Relaxed structures from a DFT study of CH3CCHC adsorbed on Ni(111)

They can include metastable forms and reference structures, such as a clean host or a free molecule. Learned potentials proposed many of the starting structures, and made any amorphous part.

A slab (C4H4Ni64, net moment 37.7 μB), relaxed in rev-vdW-DF2 with the first 32 atoms held:
72
Lattice="9.8909 0 0 -4.9455 8.5658 0 0 0 22.5" pbc="T T F"
Ni 0 0 6
Ni 2.473 0 6
Ni 4.946 0 6
Ni 7.418 0 6
Ni -1.236 2.141 6
Ni 1.236 2.141 6
Ni 3.709 2.141 6
Ni 6.182 2.141 6
Ni -2.473 4.283 6
Ni 0 4.283 6
Ni 2.473 4.283 6
Ni 4.946 4.283 6
Ni -3.709 6.424 6
Ni -1.236 6.424 6
Ni 1.236 6.424 6
Ni 3.709 6.424 6
Ni 0 1.428 8.019
Ni 2.473 1.428 8.019
Ni 4.946 1.428 8.019
Ni 7.418 1.428 8.019
Ni -1.236 3.569 8.019
Ni 1.236 3.569 8.019
Ni 3.709 3.569 8.019
Ni 6.182 3.569 8.019
Ni -2.473 5.71 8.019
Ni 0 5.71 8.019
Ni 2.473 5.71 8.019
Ni 4.946 5.71 8.019
Ni -3.709 7.852 8.019
Ni -1.236 7.852 8.019
Ni 1.236 7.852 8.019
Ni 3.709 7.852 8.019
Ni 1.236 0.717 10.038
Ni 3.714 0.714 10.024
Ni 6.189 0.712 10.027
Ni 8.66 0.715 10.046
Ni 0.004 2.849 10.046
Ni 7.428 2.849 10.049
Ni 4.944 2.852 10.03
Ni -1.239 4.993 10.016
Ni 1.246 4.988 10.017
Ni 3.715 4.987 10.026
Ni 6.194 4.981 10.043
Ni -2.472 7.132 10.025
Ni 0.004 7.13 10.032
Ni 2.48 7.13 10.021
Ni 4.952 7.142 10.035
Ni 2.457 2.842 10.055
Ni 3.702 2.138 12.035
Ni 6.137 2.124 12.021
Ni 0.025 4.346 12.037
Ni 2.478 4.277 12.023
Ni 4.946 4.279 12.028
Ni 1.251 6.422 12.022
Ni 3.712 6.411 12.024
Ni 6.182 6.417 12.017
Ni -1.234 6.46 12.03
Ni 2.443 8.513 12.015
Ni -2.443 8.553 12.006
Ni 0.002 8.563 12.03
Ni 8.602 2.037 12.127
Ni -2.486 4.312 12.134
Ni -4.928 8.538 12.064
Ni 1.249 2.121 12.164
C -1.178 3.637 13.2
C 0.171 1.675 13.684
C -0.835 2.599 14.099
H -4.128 8.208 14.258
C 0.554 0.62 14.7
H 8.483 2.423 15.022
H 1.459 0.965 15.231
H -0.249 0.464 15.439

A slab (C4H4Ni64, net moment 37.7 μB), relaxed in rev-vdW-DF2 with the first 32 atoms held:
72
Lattice="9.8909 0 0 -4.9455 8.5658 0 0 0 22.5" pbc="T T F"
Ni 0 0 6
Ni 2.473 0 6
Ni 4.946 0 6
Ni 7.418 0 6
Ni -1.236 2.141 6
Ni 1.236 2.141 6
Ni 3.709 2.141 6
Ni 6.182 2.141 6
Ni -2.473 4.283 6
Ni 0 4.283 6
Ni 2.473 4.283 6
Ni 4.946 4.283 6
Ni -3.709 6.424 6
Ni -1.236 6.424 6
Ni 1.236 6.424 6
Ni 3.709 6.424 6
Ni 0 1.428 8.019
Ni 2.473 1.428 8.019
Ni 4.946 1.428 8.019
Ni 7.418 1.428 8.019
Ni -1.236 3.569 8.019
Ni 1.236 3.569 8.019
Ni 3.709 3.569 8.019
Ni 6.182 3.569 8.019
Ni -2.473 5.71 8.019
Ni 0 5.71 8.019
Ni 2.473 5.71 8.019
Ni 4.946 5.71 8.019
Ni -3.709 7.852 8.019
Ni -1.236 7.852 8.019
Ni 1.236 7.852 8.019
Ni 3.709 7.852 8.019
Ni 1.241 0.703 10.026
Ni 3.709 0.705 10.017
Ni 6.194 0.709 10.015
Ni 8.652 0.697 10.043
Ni 2.476 2.846 10.02
Ni 4.953 2.847 10.032
Ni 7.429 2.849 10.026
Ni 0.004 2.858 10.036
Ni -1.223 5 10.037
Ni 1.244 4.996 10.046
Ni 3.714 4.993 10.026
Ni 6.19 4.997 10.025
Ni 0.008 7.133 10.046
Ni 2.475 7.129 10.049
Ni 4.958 7.134 10.028
Ni -2.445 7.126 10.057
Ni 4.936 0.059 12.033
Ni -1.222 2.133 12.018
Ni 1.248 2.126 12.023
Ni 3.71 2.138 12.022
Ni 6.194 2.176 12.03
Ni 2.521 4.228 12.016
Ni 4.962 4.279 12.029
Ni 7.407 4.271 12.007
Ni -3.686 6.421 12.035
Ni 3.77 6.403 12.021
Ni -4.933 8.558 12.029
Ni -2.465 8.561 12.024
Ni 7.446 0.029 12.135
Ni 0.002 4.252 12.062
Ni 1.303 6.318 12.127
Ni -1.229 6.404 12.165
C 1.196 7.921 13.2
C -0.152 5.962 13.687
C 0.86 6.882 14.1
H -0.783 3.925 14.266
C -0.537 4.908 14.705
H 1.436 6.705 15.02
H -1.453 5.245 15.221
H 0.258 4.766 15.457

A slab (C4H4Ni64, net moment 37.7 μB), relaxed in rev-vdW-DF2 with the first 32 atoms held:
72
Lattice="9.8909 0 0 -4.9455 8.5658 0 0 0 22.5" pbc="T T F"
Ni 0 0 6
Ni 2.473 0 6
Ni 4.946 0 6
Ni 7.418 0 6
Ni -1.236 2.141 6
Ni 1.236 2.141 6
Ni 3.709 2.141 6
Ni 6.182 2.141 6
Ni -2.473 4.283 6
Ni 0 4.283 6
Ni 2.473 4.283 6
Ni 4.946 4.283 6
Ni -3.709 6.424 6
Ni -1.236 6.424 6
Ni 1.236 6.424 6
Ni 3.709 6.424 6
Ni 0 1.428 8.019
Ni 2.473 1.428 8.019
Ni 4.946 1.428 8.019
Ni 7.418 1.428 8.019
Ni -1.236 3.569 8.019
Ni 1.236 3.569 8.019
Ni 3.709 3.569 8.019
Ni 6.182 3.569 8.019
Ni -2.473 5.71 8.019
Ni 0 5.71 8.019
Ni 2.473 5.71 8.019
Ni 4.946 5.71 8.019
Ni -3.709 7.852 8.019
Ni -1.236 7.852 8.019
Ni 1.236 7.852 8.019
Ni 3.709 7.852 8.019
Ni 1.234 0.712 10.031
Ni 3.718 0.708 10.037
Ni 6.189 0.713 10.048
Ni 8.649 0.704 10.046
Ni 4.955 2.85 10.048
Ni 7.414 2.846 10.023
Ni 0.007 2.857 10.009
Ni 2.478 2.855 10.022
Ni -1.234 4.986 10.031
Ni 1.239 4.997 10.023
Ni 3.715 5 10.027
Ni 6.195 4.986 10.044
Ni -2.47 7.132 10.027
Ni 0.004 7.137 10.028
Ni 4.95 7.133 10.03
Ni 2.478 7.152 10.043
Ni -1.157 2.122 12.026
Ni 1.254 2.133 12.024
Ni 3.658 2.143 12.021
Ni 0.035 4.291 12.024
Ni 2.478 4.282 12.025
Ni 4.917 4.31 12.022
Ni -3.704 6.422 12.033
Ni -1.234 6.421 12.017
Ni 1.248 6.4 12.006
Ni 3.711 6.431 12.032
Ni -4.928 8.547 12.032
Ni -2.473 8.552 12.028
Ni 6.079 2.124 12.137
Ni -2.455 4.312 12.121
Ni -0.013 8.54 12.054
Ni 2.47 8.549 12.174
C 7.533 2.853 13.182
C 6.553 0.706 13.717
C 6.835 2.045 14.112
H 0.196 7.683 14.304
C 0.901 8.411 14.741
H 6.41 2.462 15.037
H 1.663 7.816 15.274
H 5.304 0.461 15.479

A slab (C4H4Ni64, net moment 37.5 μB), relaxed in rev-vdW-DF2 with the first 32 atoms held:
72
Lattice="9.8909 0 0 -4.9455 8.5658 0 0 0 22.5" pbc="T T F"
Ni 0 0 6
Ni 2.473 0 6
Ni 4.946 0 6
Ni 7.418 0 6
Ni -1.236 2.141 6
Ni 1.236 2.141 6
Ni 3.709 2.141 6
Ni 6.182 2.141 6
Ni -2.473 4.283 6
Ni 0 4.283 6
Ni 2.473 4.283 6
Ni 4.946 4.283 6
Ni -3.709 6.424 6
Ni -1.236 6.424 6
Ni 1.236 6.424 6
Ni 3.709 6.424 6
Ni 0 1.428 8.019
Ni 2.473 1.428 8.019
Ni 4.946 1.428 8.019
Ni 7.418 1.428 8.019
Ni -1.236 3.569 8.019
Ni 1.236 3.569 8.019
Ni 3.709 3.569 8.019
Ni 6.182 3.569 8.019
Ni -2.473 5.71 8.019
Ni 0 5.71 8.019
Ni 2.473 5.71 8.019
Ni 4.946 5.71 8.019
Ni -3.709 7.852 8.019
Ni -1.236 7.852 8.019
Ni 1.236 7.852 8.019
Ni 3.709 7.852 8.019
Ni 1.242 0.717 10.028
Ni 3.717 0.715 10.022
Ni 6.191 0.705 10.031
Ni 8.653 0.702 10.043
Ni 7.428 2.848 10.027
Ni 0.008 2.851 10.031
Ni 2.48 2.869 10.043
Ni 4.954 2.855 10.027
Ni -1.221 4.996 10.031
Ni 1.255 4.988 10.044
Ni 3.714 4.996 10.05
Ni 6.186 4.991 10.036
Ni -2.467 7.138 10.022
Ni 0.003 7.142 10.008
Ni 2.486 7.13 10.023
Ni 4.947 7.129 10.049
Ni 0.046 0.024 12.022
Ni 4.928 0.01 12.025
Ni -1.222 2.139 12.034
Ni 1.252 2.148 12.032
Ni 3.716 2.117 12.006
Ni 6.197 2.139 12.017
Ni -2.452 4.269 12.028
Ni 0.003 4.264 12.032
Ni -3.641 6.421 12.022
Ni -1.237 6.419 12.024
Ni 1.173 6.404 12.023
Ni -2.462 8.564 12.024
Ni 7.423 0.032 12.117
Ni 4.981 4.256 12.051
Ni 3.827 6.407 12.142
Ni 2.496 4.265 12.175
C 2.367 7.142 13.18
C 3.348 4.997 13.718
C 3.06 6.334 14.114
H 4.771 3.417 14.296
C 4.06 4.137 14.739
H 3.483 6.753 15.04
H 3.303 3.532 15.268
H 4.597 4.752 15.48

A slab (C4H4Ni64, net moment 37.6 μB), relaxed in rev-vdW-DF2 with the first 32 atoms held:
72
Lattice="9.8909 0 0 -4.9455 8.5658 0 0 0 22.5" pbc="T T F"
Ni 0 0 6
Ni 2.473 0 6
Ni 4.946 0 6
Ni 7.418 0 6
Ni -1.236 2.141 6
Ni 1.236 2.141 6
Ni 3.709 2.141 6
Ni 6.182 2.141 6
Ni -2.473 4.283 6
Ni 0 4.283 6
Ni 2.473 4.283 6
Ni 4.946 4.283 6
Ni -3.709 6.424 6
Ni -1.236 6.424 6
Ni 1.236 6.424 6
Ni 3.709 6.424 6
Ni 0 1.428 8.019
Ni 2.473 1.428 8.019
Ni 4.946 1.428 8.019
Ni 7.418 1.428 8.019
Ni -1.236 3.569 8.019
Ni 1.236 3.569 8.019
Ni 3.709 3.569 8.019
Ni 6.182 3.569 8.019
Ni -2.473 5.71 8.019
Ni 0 5.71 8.019
Ni 2.473 5.71 8.019
Ni 4.946 5.71 8.019
Ni -3.709 7.852 8.019
Ni -1.236 7.852 8.019
Ni 1.236 7.852 8.019
Ni 3.709 7.852 8.019
Ni 1.249 0.702 10.049
Ni 6.192 0.719 10.023
Ni 8.669 0.716 10.023
Ni 2.473 2.848 10.028
Ni 4.944 2.843 10.028
Ni 0.005 2.866 10.05
Ni -1.238 4.991 10.034
Ni 1.226 4.992 10.044
Ni 3.71 4.992 10.029
Ni 6.187 4.98 10.03
Ni -2.461 7.126 10.024
Ni 2.485 7.138 10.021
Ni 4.959 7.129 10.033
Ni 0.023 7.15 10
Ni 3.699 0.697 10.05
Ni 7.419 2.869 10.05
Ni 4.994 0.025 12.016
Ni 9.868 0.004 12.024
Ni 1.236 2.135 12.023
Ni 3.697 2.125 12.034
Ni 6.173 2.128 12.034
Ni 8.649 2.111 12.014
Ni 4.902 4.241 12.016
Ni 2.454 4.263 12.026
Ni -1.073 6.449 12.023
Ni 1.307 6.43 12.024
Ni 3.697 6.412 12.024
Ni 6.112 6.361 12.048
Ni 2.485 8.564 12.024
Ni -0.038 4.304 12.139
Ni 7.383 4.233 12.163
Ni -2.472 8.552 12.169
C -2.463 7.029 13.15
C -1.355 4.867 13.571
C -2.414 5.824 13.902
H -0.111 3.318 14.517
C -0.758 4.17 14.776
H -2.959 5.701 14.852
H -1.575 3.799 15.422
H -0.161 4.888 15.363
